Relaxed structures from a DFT study of the L12 Al3Sc(111) / CsCl-type IrAl(110) junction

They can include metastable forms and reference structures, such as a clean host or a free molecule. Learned potentials proposed many of the starting structures, and made any amorphous part.

The stack (Al135Ir60Sc25), relaxed in r2SCAN under constraints:
220
Lattice="10.1901 0 0 -5.0951 14.557 0 0 0 34" pbc="T T F"
Al 1.701 0 6.5
Sc 6.796 0 6.5
Al 4.248 1.456 6.5
Al 9.344 1.456 6.5
Sc 1.701 2.911 6.5
Al 6.796 2.911 6.5
Al -0.847 4.367 6.5
Al 4.248 4.367 6.5
Al 1.701 5.823 6.5
Sc 6.796 5.823 6.5
Al -0.847 7.278 6.5
Al 4.248 7.278 6.5
Sc 1.701 8.734 6.5
Al 6.796 8.734 6.5
Al -0.847 10.19 6.5
Al 4.248 10.19 6.5
Sc -3.394 11.646 6.5
Al 1.701 11.646 6.5
Al -0.847 13.101 6.5
Al 4.248 13.101 6.5
Sc 3.399 0 8.848
Al 8.494 0 8.848
Al 0.851 1.456 8.848
Al 5.946 1.456 8.848
Al 3.399 2.911 8.848
Sc 8.494 2.911 8.848
Al 0.851 4.367 8.848
Al 5.946 4.367 8.848
Al -1.696 5.823 8.848
Sc 3.399 5.823 8.848
Al 0.851 7.278 8.848
Al 5.946 7.278 8.848
Sc -1.696 8.734 8.848
Al 3.399 8.734 8.848
Al 0.851 10.19 8.848
Al 5.946 10.19 8.848
Al -1.696 11.646 8.848
Sc 3.399 11.646 8.848
Al -4.244 13.101 8.848
Al 0.851 13.101 8.848
Al 5.096 0.009 11.196
Al 2.558 1.463 11.222
Al 7.66 1.469 11.203
Al 0.024 2.91 11.202
Sc 5.101 2.921 11.246
Al 2.561 4.375 11.216
Al 7.649 4.369 11.179
Sc 0.018 5.82 11.224
Al 5.077 5.825 11.205
Al -2.541 7.281 11.19
Al 2.56 7.267 11.229
Al 0.013 8.735 11.198
Al -2.561 10.185 11.211
Al 2.537 10.182 11.206
Al 5.085 11.642 11.214
Sc -0.005 11.651 11.226
Al -2.553 13.101 11.218
Al 2.552 13.101 11.193
Sc 0.008 -0.001 11.25
Sc 5.085 8.73 11.256
Sc 6.809 0.024 13.531
Al -0.836 4.352 13.522
Sc 6.787 5.813 13.513
Al -0.851 7.302 13.488
Al 1.664 11.657 13.54
Al 1.708 0.002 13.596
Al 9.382 1.448 13.582
Al 4.259 1.473 13.574
Sc 1.721 2.949 13.615
Al 6.804 2.92 13.567
Al 4.264 4.374 13.615
Al 1.708 5.842 13.62
Al 4.262 7.289 13.635
Sc 1.697 8.732 13.61
Al 6.77 8.703 13.562
Al -0.861 10.199 13.555
Al 4.201 10.182 13.576
Sc -3.43 11.614 13.599
Al -0.845 13.093 13.561
Al 4.238 13.095 13.565
Al -1.616 5.866 15.63
Sc -1.705 8.748 15.839
Sc 3.289 11.648 15.845
Al 0.858 13.134 15.809
Al 8.515 0.019 15.928
Sc 8.529 2.908 15.859
Sc 3.445 5.83 15.931
Al 5.77 10.09 15.913
Al 0.703 10.193 15.905
Al -1.764 11.59 15.948
Al -4.298 13.135 15.909
Sc -1.625 14.507 15.871
Al 0.986 1.494 15.959
Al 6.102 1.47 15.966
Al 3.455 2.843 15.957
Al 0.751 4.426 16.031
Al 5.944 4.353 16.014
Al 6.125 7.14 16.038
Al 0.944 7.246 16.033
Al 3.343 8.802 16.086
Ir 7.645 0.878 18.209
Ir 0.928 5.697 18.241
Ir -2.575 7.998 18.246
Ir -0.793 10.511 18.159
Ir 4.307 10.483 18.201
Al 5.08 0.787 18.34
Ir 2.539 0.852 18.259
Ir -0.744 3.284 18.306
Ir 4.287 3.276 18.258
Al 6.857 3.258 18.311
Al -1.671 5.629 18.33
Ir 5.91 5.657 18.264
Ir 2.562 8.037 18.329
Al -0.011 8.115 18.33
Al 5.068 8.072 18.344
Al -3.321 10.51 18.34
Al 1.787 10.518 18.32
Ir 0.901 12.944 18.296
Al -0.012 0.798 18.351
Al 1.772 3.264 18.378
Ir -4.206 12.938 18.369
Al -1.67 12.944 18.352
Al 3.449 13 18.36
Al 3.422 5.654 18.595
Al 3.428 2.025 20.403
Ir 5.972 2.039 20.448
Al 8.529 2.028 20.396
Al 0.045 4.467 20.431
Al 5.134 4.454 20.449
Al 6.816 6.865 20.427
Al -1.67 9.3 20.372
Ir 0.876 9.305 20.449
Al 3.435 9.309 20.406
Al 0.033 11.716 20.389
Al 5.125 11.708 20.41
Al -3.362 14.176 20.421
Al 1.736 14.178 20.39
Ir 0.884 2.033 20.505
Ir 7.678 4.453 20.465
Ir -0.821 6.877 20.454
Al 1.719 6.875 20.468
Ir 5.981 9.296 20.471
Ir -2.496 11.717 20.47
Ir 2.586 11.728 20.461
Ir -0.817 14.157 20.468
Ir 4.267 14.165 20.488
Ir 2.573 4.438 20.557
Ir 4.286 6.892 20.556
Al 0.032 0.815 22.615
Ir 2.589 0.803 22.583
Al 5.132 0.815 22.606
Ir 7.669 0.817 22.574
Ir -0.828 3.245 22.584
Al 1.722 3.223 22.639
Ir 4.283 3.231 22.59
Al 6.824 3.235 22.609
Al -1.665 5.667 22.613
Ir 0.872 5.67 22.595
Al 3.432 5.668 22.644
Ir 5.988 5.661 22.594
Ir -2.506 8.09 22.574
Al 0.031 8.095 22.606
Ir 2.573 8.105 22.591
Al 5.138 8.105 22.633
Al -3.361 10.515 22.605
Ir -0.812 10.514 22.57
Al 1.729 10.521 22.604
Ir 4.277 10.522 22.576
Ir -4.21 12.94 22.574
Al -1.662 12.938 22.61
Ir 0.883 12.944 22.567
Al 3.428 12.945 22.611
Ir 0.883 2.026 24.722
Al 3.43 2.026 24.722
Ir 5.978 2.026 24.722
Al 8.525 2.026 24.722
Al 0.033 4.452 24.722
Ir 2.581 4.452 24.722
Al 5.128 4.452 24.722
Ir 7.676 4.452 24.722
Ir -0.816 6.878 24.722
Al 1.732 6.878 24.722
Ir 4.279 6.878 24.722
Al 6.827 6.878 24.722
Al -1.665 9.305 24.722
Ir 0.883 9.305 24.722
Al 3.43 9.305 24.722
Ir 5.978 9.305 24.722
Ir -2.514 11.731 24.722
Al 0.033 11.731 24.722
Ir 2.581 11.731 24.722
Al 5.128 11.731 24.722
Al -3.363 14.157 24.722
Ir -0.816 14.157 24.722
Al 1.732 14.157 24.722
Ir 4.279 14.157 24.722
Al 0.033 0.813 26.859
Ir 2.581 0.813 26.859
Al 5.128 0.813 26.859
Ir 7.676 0.813 26.859
Ir -0.816 3.239 26.859
Al 1.732 3.239 26.859
Ir 4.279 3.239 26.859
Al 6.827 3.239 26.859
Al -1.665 5.665 26.859
Ir 0.883 5.665 26.859
Al 3.43 5.665 26.859
Ir 5.978 5.665 26.859
Ir -2.514 8.092 26.859
Al 0.033 8.092 26.859
Ir 2.581 8.092 26.859
Al 5.128 8.092 26.859
Al -3.363 10.518 26.859
Ir -0.816 10.518 26.859
Al 1.732 10.518 26.859
Ir 4.279 10.518 26.859
Ir -4.213 12.944 26.859
Al -1.665 12.944 26.859
Ir 0.883 12.944 26.859
Al 3.43 12.944 26.859

The stack (Al135Ir60Sc25), relaxed in r2SCAN under constraints:
220
Lattice="10.1901 0 0 -5.0951 14.557 0 0 0 34" pbc="T T F"
Al 1.701 0 6.5
Sc 6.796 0 6.5
Al 4.248 1.456 6.5
Al 9.344 1.456 6.5
Sc 1.701 2.911 6.5
Al 6.796 2.911 6.5
Al -0.847 4.367 6.5
Al 4.248 4.367 6.5
Al 1.701 5.823 6.5
Sc 6.796 5.823 6.5
Al -0.847 7.278 6.5
Al 4.248 7.278 6.5
Sc 1.701 8.734 6.5
Al 6.796 8.734 6.5
Al -0.847 10.19 6.5
Al 4.248 10.19 6.5
Sc -3.394 11.646 6.5
Al 1.701 11.646 6.5
Al -0.847 13.101 6.5
Al 4.248 13.101 6.5
Sc 3.399 0 8.848
Al 8.494 0 8.848
Al 0.851 1.456 8.848
Al 5.946 1.456 8.848
Al 3.399 2.911 8.848
Sc 8.494 2.911 8.848
Al 0.851 4.367 8.848
Al 5.946 4.367 8.848
Al -1.696 5.823 8.848
Sc 3.399 5.823 8.848
Al 0.851 7.278 8.848
Al 5.946 7.278 8.848
Sc -1.696 8.734 8.848
Al 3.399 8.734 8.848
Al 0.851 10.19 8.848
Al 5.946 10.19 8.848
Al -1.696 11.646 8.848
Sc 3.399 11.646 8.848
Al -4.244 13.101 8.848
Al 0.851 13.101 8.848
Al 5.108 0 11.199
Al 7.633 1.448 11.206
Al 2.534 1.451 11.21
Al -0.01 2.907 11.214
Sc 5.09 2.916 11.226
Al 2.543 4.367 11.218
Al 7.647 4.367 11.193
Sc 0.009 5.821 11.25
Al 5.096 5.831 11.196
Al -2.53 7.291 11.202
Al 2.558 7.286 11.222
Al 0.025 8.732 11.202
Sc 5.102 8.743 11.247
Al -2.542 10.192 11.179
Al 2.562 10.198 11.217
Sc 0.018 11.642 11.224
Al 5.077 11.647 11.206
Al -2.54 13.103 11.19
Al 2.56 13.09 11.229
Sc 5.086 14.552 11.256
Al 6.76 2.923 13.54
Sc 6.81 5.847 13.532
Al -0.834 10.174 13.524
Sc -3.402 11.635 13.515
Al -0.849 13.122 13.489
Al 9.295 1.447 13.576
Al 4.232 1.463 13.553
Sc 1.665 2.878 13.598
Al -0.857 4.361 13.564
Al 4.251 4.356 13.562
Al 1.709 5.823 13.597
Al -0.807 7.269 13.582
Al 4.259 7.295 13.573
Al 6.804 8.743 13.567
Sc 1.723 8.77 13.614
Al 4.264 10.198 13.615
Al 1.708 11.665 13.62
Al 4.262 13.111 13.634
Al -3.42 14.524 13.563
Sc 1.696 14.555 13.61
Al -1.61 11.684 15.632
Sc 3.39 0.012 15.838
Sc 8.385 2.916 15.845
Al 5.954 4.398 15.807
Al 0.674 1.353 15.913
Al 5.795 1.466 15.901
Al 3.329 2.856 15.947
Al 0.802 4.396 15.907
Al -1.68 5.839 15.929
Sc 3.473 5.773 15.87
Sc -1.66 8.726 15.86
Sc 3.445 11.657 15.931
Al 0.991 7.312 15.959
Al 6.1 7.293 15.967
Al 3.454 8.666 15.957
Al 0.753 10.247 16.027
Al 5.941 10.176 16.015
Al -4.062 12.96 16.041
Al 0.945 13.073 16.035
Al 8.432 0.073 16.087
Ir 4.295 1.78 18.159
Ir 9.392 1.751 18.202
Ir 7.637 6.704 18.209
Ir 0.917 11.524 18.236
Ir -2.584 13.83 18.248
Al 1.764 1.782 18.342
Al 6.874 1.788 18.319
Ir 5.987 4.215 18.296
Al -0.021 6.63 18.349
Al 5.071 6.615 18.34
Ir 2.53 6.679 18.255
Ir -0.755 9.116 18.306
Ir 4.279 9.104 18.258
Al 6.849 9.085 18.312
Al -1.683 11.461 18.337
Ir 5.902 11.484 18.265
Al -0.02 13.942 18.329
Ir 2.554 13.863 18.328
Al 5.06 13.898 18.343
Ir 0.879 4.209 18.367
Al 3.416 4.214 18.351
Al 8.535 4.27 18.358
Al 1.763 9.091 18.377
Al 3.411 11.479 18.594
Al 3.417 0.571 20.372
Ir 5.963 0.574 20.448
Al 8.521 0.578 20.406
Al 0.021 2.978 20.409
Al 5.12 2.986 20.388
Al 1.724 5.446 20.419
Al 6.823 5.448 20.391
Al -1.67 7.855 20.394
Al 3.419 7.852 20.401
Ir 5.963 7.866 20.447
Al 0.036 10.294 20.432
Al -3.383 12.692 20.428
Ir 0.877 0.566 20.471
Ir 2.591 2.987 20.47
Ir 7.673 2.997 20.459
Ir -0.836 5.435 20.487
Ir 4.269 5.426 20.467
Ir 0.876 7.86 20.504
Ir -2.521 10.28 20.466
Al 5.126 10.28 20.45
Ir -0.829 12.704 20.454
Al 1.711 12.701 20.466
Ir 2.564 10.263 20.557
Ir 4.278 12.718 20.555
Al 1.726 1.785 22.605
Ir 4.275 1.785 22.57
Al 6.815 1.791 22.604
Ir 9.363 1.792 22.575
Ir 0.876 4.21 22.573
Al 3.424 4.208 22.611
Ir 5.97 4.214 22.567
Al 8.514 4.215 22.61
Al 0.024 6.641 22.614
Ir 2.58 6.63 22.582
Al 5.123 6.641 22.605
Ir 7.661 6.644 22.574
Al 1.713 9.049 22.639
Ir -0.836 9.071 22.584
Ir 4.275 9.057 22.59
Al 6.815 9.062 22.61
Al -1.674 11.494 22.613
Ir 0.864 11.497 22.595
Al 3.423 11.494 22.644
Ir 5.979 11.488 22.594
Ir -2.515 13.917 22.574
Al 0.023 13.923 22.606
Ir 2.565 13.932 22.591
Al 5.129 13.932 22.633
Ir 0.874 0.575 24.722
Al 3.421 0.575 24.722
Ir 5.969 0.575 24.722
Al 8.516 0.575 24.722
Al 0.025 3.001 24.722
Ir 2.572 3.001 24.722
Al 5.12 3.001 24.722
Ir 7.667 3.001 24.722
Ir -0.824 5.427 24.722
Al 1.723 5.427 24.722
Ir 4.271 5.427 24.722
Al 6.818 5.427 24.722
Al -1.674 7.853 24.722
Ir 0.874 7.853 24.722
Al 3.421 7.853 24.722
Ir 5.969 7.853 24.722
Ir -2.523 10.279 24.722
Al 0.025 10.279 24.722
Ir 2.572 10.279 24.722
Al 5.12 10.279 24.722
Al -3.372 12.705 24.722
Ir -0.824 12.705 24.722
Al 1.723 12.705 24.722
Ir 4.271 12.705 24.722
Al 1.723 1.788 26.859
Ir 4.271 1.788 26.859
Al 6.818 1.788 26.859
Ir 9.366 1.788 26.859
Ir 0.874 4.214 26.859
Al 3.421 4.214 26.859
Ir 5.969 4.214 26.859
Al 8.516 4.214 26.859
Al 0.025 6.64 26.859
Ir 2.572 6.64 26.859
Al 5.12 6.64 26.859
Ir 7.667 6.64 26.859
Ir -0.824 9.066 26.859
Al 1.723 9.066 26.859
Ir 4.271 9.066 26.859
Al 6.818 9.066 26.859
Al -1.674 11.492 26.859
Ir 0.874 11.492 26.859
Al 3.421 11.492 26.859
Ir 5.969 11.492 26.859
Ir -2.523 13.918 26.859
Al 0.025 13.918 26.859
Ir 2.572 13.918 26.859
Al 5.12 13.918 26.859

The stack (Al135Ir60Sc25), relaxed in r2SCAN under constraints:
220
Lattice="10.1901 0 0 -5.0951 14.557 0 0 0 34" pbc="T T F"
Al 1.701 0 6.5
Sc 6.796 0 6.5
Al 4.248 1.456 6.5
Al 9.344 1.456 6.5
Sc 1.701 2.911 6.5
Al 6.796 2.911 6.5
Al -0.847 4.367 6.5
Al 4.248 4.367 6.5
Al 1.701 5.823 6.5
Sc 6.796 5.823 6.5
Al -0.847 7.278 6.5
Al 4.248 7.278 6.5
Sc 1.701 8.734 6.5
Al 6.796 8.734 6.5
Al -0.847 10.19 6.5
Al 4.248 10.19 6.5
Sc -3.394 11.646 6.5
Al 1.701 11.646 6.5
Al -0.847 13.101 6.5
Al 4.248 13.101 6.5
Sc 3.399 0 8.848
Al 8.494 0 8.848
Al 0.851 1.456 8.848
Al 5.946 1.456 8.848
Al 3.399 2.911 8.848
Sc 8.494 2.911 8.848
Al 0.851 4.367 8.848
Al 5.946 4.367 8.848
Al -1.696 5.823 8.848
Sc 3.399 5.823 8.848
Al 0.851 7.278 8.848
Al 5.946 7.278 8.848
Sc -1.696 8.734 8.848
Al 3.399 8.734 8.848
Al 0.851 10.19 8.848
Al 5.946 10.19 8.848
Al -1.696 11.646 8.848
Sc 3.399 11.646 8.848
Al -4.244 13.101 8.848
Al 0.851 13.101 8.848
Al 5.076 0.001 11.207
Al 2.559 1.444 11.228
Al 7.647 1.456 11.19
Al 0.013 2.912 11.197
Al 2.536 4.36 11.205
Al 7.628 4.362 11.21
Sc -0.005 5.828 11.224
Al 5.085 5.819 11.214
Al 2.552 7.278 11.193
Al 7.638 7.278 11.217
Al 0.001 8.743 11.196
Sc 5.104 8.734 11.25
Al -2.537 10.197 11.222
Al 2.565 10.203 11.202
Al 5.12 11.644 11.202
Sc 0.007 11.655 11.247
Al -2.534 13.109 11.217
Al 2.553 13.103 11.18
Sc -5.077 14.554 11.224
Sc 5.084 2.906 11.255
Al 9.339 1.48 13.488
Al 1.666 5.835 13.538
Sc 1.718 8.758 13.531
Al 4.26 13.084 13.525
Sc 1.693 14.547 13.518
Al 1.706 0.02 13.62
Al 4.26 1.468 13.635
Sc 1.693 2.91 13.605
Al 6.767 2.878 13.561
Al -0.863 4.376 13.552
Al 4.197 4.36 13.574
Sc 6.76 5.787 13.598
Al -0.843 7.269 13.56
Al 4.243 7.274 13.565
Al 6.804 8.734 13.597
Al -0.836 10.207 13.574
Al 4.288 10.181 13.583
Sc -3.373 11.681 13.613
Al 1.708 11.654 13.568
Al -0.833 13.11 13.616
Al 8.589 0.04 15.632
Sc 8.479 2.926 15.838
Sc 3.293 5.829 15.844
Al 0.86 7.305 15.804
Sc 3.44 0.014 15.932
Al 5.761 4.255 15.91
Al 0.696 4.374 15.899
Al -1.753 5.772 15.937
Al 5.91 7.295 15.909
Sc -1.619 8.684 15.869
Al 3.418 8.753 15.932
Sc 3.429 11.638 15.864
Al 6.127 1.314 16.047
Al 0.942 1.437 16.036
Al 1.003 10.199 15.966
Al 6.084 10.216 15.959
Al -1.648 11.577 15.962
Al 0.839 13.093 16.013
Al -4.342 13.162 16.018
Al 3.326 2.988 16.085
Ir 7.579 2.201 18.248
Ir -0.823 4.701 18.16
Ir 4.271 4.67 18.204
Ir 2.517 9.625 18.209
Ir -4.207 14.444 18.232
Ir 2.528 2.229 18.323
Al -0.045 2.306 18.328
Al 5.035 2.261 18.341
Al 1.753 4.715 18.32
Al 6.834 4.711 18.34
Al -1.714 7.133 18.347
Ir 0.858 7.141 18.293
Al -0.051 9.543 18.339
Ir -2.592 9.6 18.25
Al 5.047 9.556 18.348
Ir -0.844 12.029 18.265
Al 1.727 12.006 18.312
Ir 4.31 12.042 18.312
Ir 0.779 14.405 18.266
Al 3.379 14.386 18.337
Ir 5.937 7.132 18.369
Al 3.406 7.191 18.36
Al -3.36 12.011 18.375
Al -1.714 14.403 18.594
Al 6.778 1.06 20.428
Ir 0.84 3.498 20.448
Al 3.398 3.502 20.407
Al 8.484 3.496 20.374
Al -0.005 5.91 20.388
Al 5.086 5.901 20.412
Al 1.698 8.372 20.39
Al 6.79 8.37 20.418
Al -1.705 10.774 20.401
Ir 0.84 10.789 20.449
Al 3.396 10.779 20.396
Al 5.102 13.22 20.434
Al 1.681 1.068 20.465
Ir 9.332 1.072 20.454
Ir 5.944 3.489 20.471
Ir 2.547 5.921 20.46
Ir 7.655 5.912 20.47
Ir -0.856 8.35 20.466
Ir 4.23 8.36 20.488
Ir 5.942 10.784 20.503
Al 0.002 13.205 20.453
Ir 2.544 13.204 20.469
Ir 4.248 1.085 20.554
Ir -2.561 13.187 20.557
Al -0.006 2.29 22.606
Ir 2.536 2.298 22.591
Al 5.1 2.299 22.633
Ir 7.647 2.284 22.575
Ir -0.849 4.708 22.57
Al 1.691 4.715 22.605
Ir 4.239 4.716 22.576
Al 6.792 4.708 22.606
Al -1.7 7.132 22.611
Ir 0.846 7.137 22.567
Al 3.39 7.139 22.611
Ir 5.942 7.134 22.574
Ir -2.544 9.554 22.583
Al -0.001 9.564 22.606
Ir 2.537 9.567 22.575
Al 5.09 9.565 22.615
Al -3.411 11.973 22.64
Ir -0.849 11.98 22.592
Al 1.691 11.986 22.611
Ir 4.23 11.995 22.585
Ir -4.26 14.421 22.595
Al -1.701 14.418 22.644
Ir 0.855 14.412 22.596
Al 3.392 14.418 22.614
Al 1.694 1.072 24.724
Ir 4.241 1.072 24.724
Al 6.789 1.072 24.724
Ir 9.336 1.072 24.724
Ir 0.845 3.498 24.724
Al 3.392 3.498 24.724
Ir 5.94 3.498 24.724
Al 8.487 3.498 24.724
Al -0.004 5.924 24.724
Ir 2.543 5.924 24.724
Al 5.091 5.924 24.724
Ir 7.638 5.924 24.724
Ir -0.854 8.351 24.724
Al 1.694 8.351 24.724
Ir 4.241 8.351 24.724
Al 6.789 8.351 24.724
Al -1.703 10.777 24.724
Ir 0.845 10.777 24.724
Al 3.392 10.777 24.724
Ir 5.94 10.777 24.724
Ir -2.552 13.203 24.724
Al -0.004 13.203 24.724
Ir 2.543 13.203 24.724
Al 5.091 13.203 24.724
Al -0.004 2.285 26.86
Ir 2.543 2.285 26.86
Al 5.091 2.285 26.86
Ir 7.638 2.285 26.86
Ir -0.854 4.711 26.86
Al 1.694 4.711 26.86
Ir 4.241 4.711 26.86
Al 6.789 4.711 26.86
Al -1.703 7.138 26.86
Ir 0.845 7.138 26.86
Al 3.392 7.138 26.86
Ir 5.94 7.138 26.86
Ir -2.552 9.564 26.86
Al -0.004 9.564 26.86
Ir 2.543 9.564 26.86
Al 5.091 9.564 26.86
Al -3.401 11.99 26.86
Ir -0.854 11.99 26.86
Al 1.694 11.99 26.86
Ir 4.241 11.99 26.86
Ir -4.25 14.416 26.86
Al -1.703 14.416 26.86
Ir 0.845 14.416 26.86
Al 3.392 14.416 26.86

The stack (Al135Ir60Sc25), relaxed in r2SCAN under constraints:
220
Lattice="10.1901 0 0 -5.0951 14.557 0 0 0 34" pbc="T T F"
Al 1.701 0 6.5
Sc 6.796 0 6.5
Al 4.248 1.456 6.5
Al 9.344 1.456 6.5
Sc 1.701 2.911 6.5
Al 6.796 2.911 6.5
Al -0.847 4.367 6.5
Al 4.248 4.367 6.5
Al 1.701 5.823 6.5
Sc 6.796 5.823 6.5
Al -0.847 7.278 6.5
Al 4.248 7.278 6.5
Sc 1.701 8.734 6.5
Al 6.796 8.734 6.5
Al -0.847 10.19 6.5
Al 4.248 10.19 6.5
Sc -3.394 11.646 6.5
Al 1.701 11.646 6.5
Al -0.847 13.101 6.5
Al 4.248 13.101 6.5
Sc 3.399 0 8.848
Al 8.494 0 8.848
Al 0.851 1.456 8.848
Al 5.946 1.456 8.848
Al 3.399 2.911 8.848
Sc 8.494 2.911 8.848
Al 0.851 4.367 8.848
Al 5.946 4.367 8.848
Al -1.696 5.823 8.848
Sc 3.399 5.823 8.848
Al 0.851 7.278 8.848
Al 5.946 7.278 8.848
Sc -1.696 8.734 8.848
Al 3.399 8.734 8.848
Al 0.851 10.19 8.848
Al 5.946 10.19 8.848
Al -1.696 11.646 8.848
Sc 3.399 11.646 8.848
Al -4.244 13.101 8.848
Al 0.851 13.101 8.848
Sc 0.018 0.027 11.249
Al 5.105 0.006 11.213
Al 2.565 1.45 11.182
Al 7.655 1.478 11.223
Al -0.002 2.927 11.2
Al 2.56 4.398 11.208
Al 7.646 4.359 11.242
Sc -0.009 5.836 11.224
Al 5.094 5.823 11.231
Al -2.551 7.291 11.188
Al 2.551 7.273 11.198
Al -0.01 8.743 11.185
Sc 5.091 8.733 11.232
Al -2.553 10.202 11.2
Al 2.563 10.208 11.189
Sc 0.016 11.653 11.237
Al 5.1 11.658 11.2
Al -2.538 13.101 11.203
Al 2.564 13.128 11.202
Sc 5.095 2.91 11.272
Sc 1.767 2.873 13.479
Sc 6.853 5.936 13.547
Sc 1.68 8.779 13.474
Al 4.223 10.205 13.549
Al 1.694 0.003 13.605
Sc 6.825 0.005 13.568
Al 4.301 1.476 13.615
Al 1.757 5.808 13.622
Al -0.791 7.278 13.568
Al 4.221 7.287 13.626
Al 6.749 8.771 13.573
Al -0.858 10.2 13.563
Sc -3.418 11.649 13.581
Al 1.718 11.666 13.564
Al -0.82 13.091 13.597
Al 4.269 13.127 13.588
Al 9.36 1.539 13.66
Al 6.85 2.982 13.702
Al -0.803 4.384 13.668
Al 4.267 4.422 13.708
Sc -1.734 8.694 15.826
Al 3.271 8.72 15.847
Sc 3.445 0.004 15.876
Al 8.621 0.072 15.901
Al 0.834 1.41 15.937
Al 3.37 2.924 15.944
Al 0.988 7.279 15.895
Al 5.912 10.144 15.913
Al 0.837 10.189 15.87
Al -1.659 11.634 15.87
Sc 3.396 11.678 15.92
Al -4.235 13.124 15.88
Al 0.837 13.127 15.928
Al 5.96 1.386 15.996
Al 8.357 2.868 16.027
Sc 0.932 4.311 16.004
Al -1.479 5.789 15.963
Al 3.51 5.828 16.026
Al 5.87 7.442 16.013
Sc 6.021 4.467 16.069
Ir -0.089 6.75 18.113
Ir 1.759 9.211 18.122
Ir 5.05 14.022 18.11
Ir 1.766 1.897 18.208
Ir 6.875 1.933 18.247
Ir 3.371 4.332 18.167
Ir 8.501 4.324 18.171
Ir 5.032 6.7 18.246
Ir 6.814 9.14 18.186
Ir -0.013 14.075 18.233
Al 4.316 1.923 18.282
Al 9.424 1.906 18.309
Al 7.563 6.723 18.275
Al 2.47 6.765 18.307
Al 4.297 9.231 18.307
Ir -1.697 11.618 18.342
Al 0.876 11.642 18.28
Al 5.932 11.587 18.314
Al 2.503 13.978 18.341
Al -0.79 9.235 18.414
Al -2.592 13.997 18.441
Ir 3.406 11.609 18.489
Al 0.843 4.328 18.583
Al 5.935 4.311 18.619
Al 0.85 7.989 20.347
Al 0.856 0.684 20.369
Al 5.958 0.688 20.394
Ir 8.507 0.703 20.442
Al 2.56 3.119 20.413
Al 7.66 3.125 20.433
Al 4.235 5.538 20.433
Al -0.855 5.554 20.402
Ir -1.696 7.955 20.442
Ir 3.395 7.959 20.435
Al 5.94 7.975 20.382
Al -2.553 10.377 20.406
Al 2.537 10.364 20.44
Al -0.834 12.845 20.416
Al 4.261 12.853 20.446
Ir 3.404 0.71 20.471
Ir -0.005 3.104 20.502
Ir 5.081 3.097 20.529
Ir 1.704 5.573 20.491
Ir 6.813 5.564 20.522
Ir 0.013 10.408 20.48
Ir 5.119 10.379 20.496
Ir -3.408 12.818 20.489
Ir 1.686 12.834 20.504
Ir 1.697 1.91 22.574
Al 4.24 1.9 22.64
Ir 6.799 1.905 22.58
Al 9.338 1.897 22.626
Al 0.852 4.34 22.626
Ir 3.394 4.34 22.584
Al 5.949 4.336 22.633
Ir 8.501 4.335 22.585
Ir 0.008 6.768 22.564
Al 2.559 6.778 22.621
Ir 5.1 6.766 22.577
Al 7.658 6.773 22.632
Al -0.844 9.188 22.599
Ir 1.703 9.184 22.571
Al 4.252 9.184 22.604
Ir 6.809 9.178 22.579
Ir -1.695 11.615 22.58
Al 0.853 11.619 22.622
Ir 3.402 11.612 22.587
Al 5.948 11.605 22.622
Al -2.543 14.043 22.607
Ir -0.003 14.049 22.586
Al 2.551 14.042 22.606
Ir 5.099 14.044 22.575
Al 0.854 0.701 24.723
Ir 3.402 0.701 24.723
Al 5.95 0.701 24.723
Ir 8.497 0.701 24.723
Ir 0.005 3.127 24.723
Al 2.553 3.127 24.723
Ir 5.1 3.127 24.723
Al 7.648 3.127 24.723
Al -0.844 5.553 24.723
Ir 1.704 5.553 24.723
Al 4.251 5.553 24.723
Ir 6.799 5.553 24.723
Ir -1.693 7.979 24.723
Al 0.854 7.979 24.723
Ir 3.402 7.979 24.723
Al 5.95 7.979 24.723
Al -2.542 10.405 24.723
Ir 0.005 10.405 24.723
Al 2.553 10.405 24.723
Ir 5.1 10.405 24.723
Ir -3.391 12.831 24.723
Al -0.844 12.831 24.723
Ir 1.704 12.831 24.723
Al 4.251 12.831 24.723
Ir 1.704 1.914 26.859
Al 4.251 1.914 26.859
Ir 6.799 1.914 26.859
Al 9.346 1.914 26.859
Al 0.854 4.34 26.859
Ir 3.402 4.34 26.859
Al 5.95 4.34 26.859
Ir 8.497 4.34 26.859
Ir 0.005 6.766 26.859
Al 2.553 6.766 26.859
Ir 5.1 6.766 26.859
Al 7.648 6.766 26.859
Al -0.844 9.192 26.859
Ir 1.704 9.192 26.859
Al 4.251 9.192 26.859
Ir 6.799 9.192 26.859
Ir -1.693 11.618 26.859
Al 0.854 11.618 26.859
Ir 3.402 11.618 26.859
Al 5.95 11.618 26.859
Al -2.542 14.044 26.859
Ir 0.005 14.044 26.859
Al 2.553 14.044 26.859
Ir 5.1 14.044 26.859
